Orthorhombic Cs2K2TeSe from first principles

Cs2K2TeSe was derived from CsTlSe (P4/nmm; itself a constructed crystal) by replacing Tl by K, then replacing 50% of the Se by Te in an ordered pattern.

r2SCAN: meta-GGA DFT (VASP), gave the structure
G0W0@r2SCAN: many-body GW (VASP), at the r2SCAN geometry

Computing times, on virtual CPUs of a shared Intel Xeon server
Method | k-points | One run
r2SCAN (VASP) | 4×4×4 | not given
r2SCAN (GPAW) | 4×4×4 | 17 min on 8 CPUs
SCAN (GPAW) | 4×4×4 | 7.4 min on 6 CPUs
PBE0 (VASP) | 2×2×2 | not given
HSE06 (VASP) | 2×2×2 | not given
G0W0@r2SCAN (VASP) | 2×2×2 | not given
evGW0@r2SCAN (VASP) | 1×1×1 | not given
One run is the wall time to compute the 12-atom cell from scratch, at fixed geometry with those k-points, plus any analysis of its bands, orbitals and charges, which differs between methods. Semilocal runs correct the energies, forces and stresses of PBE0 (VASP) and HSE06 (VASP) for a coarse k-mesh, and a single run's time leaves them out.

The G0W0@r2SCAN gap is rough, as its basis and k-mesh aren't fully converged. Spin-orbit coupling is left out of the properties listed below, though the crystal holds Te.

Band gap (eV): r2SCAN gives 2.50, G0W0@r2SCAN gives 3.59
Formation energy (eV/atom): r2SCAN gives −1.262
Volume per atom (Å³): r2SCAN gives 44.10
Bulk modulus (GPa): r2SCAN gives 14

In r2SCAN the gap is direct in this ordered cell; the valence edge is mainly Se p and Te p. The self-consistent evGW0@r2SCAN in the program VASP gives a band gap of 3.31 eV. SOGGA11 in the program VASP disagrees on the volume per atom, giving 54.16 Å³.

At 0 K, PBEsol in the program GPAW finds no imaginary vibration at the zone centre, though the machine-learned potential PET-OMat-S finds a vibration that is very soft or unstable. Its r2SCAN energy of mixing from CsKSe and CsKTe in the P4/nmm structure is +9 meV/atom.

The crystal is orthorhombic (Imma). Its primitive cell in fractional coordinates:
a, b, c = 7.689, 7.779, 10.401 Å; α, β, γ = 111.96°, 111.69°, 90°
Se 0.1424 0.1424 0.7847
Se 0.8576 0.3576 0.2153
Te 0.6332 0.6332 0.7665
Te 0.3668 0.8668 0.2335
Cs 0.9361 0.9361 0.3722
Cs 0.4223 0.4223 0.3445
Cs 0.5777 0.0777 0.6555
Cs 0.0639 0.5639 0.6278
K 0 0.0088 0
K 0.5 0.4912 0
K 0 0.4912 0
K 0.5 0.0088 0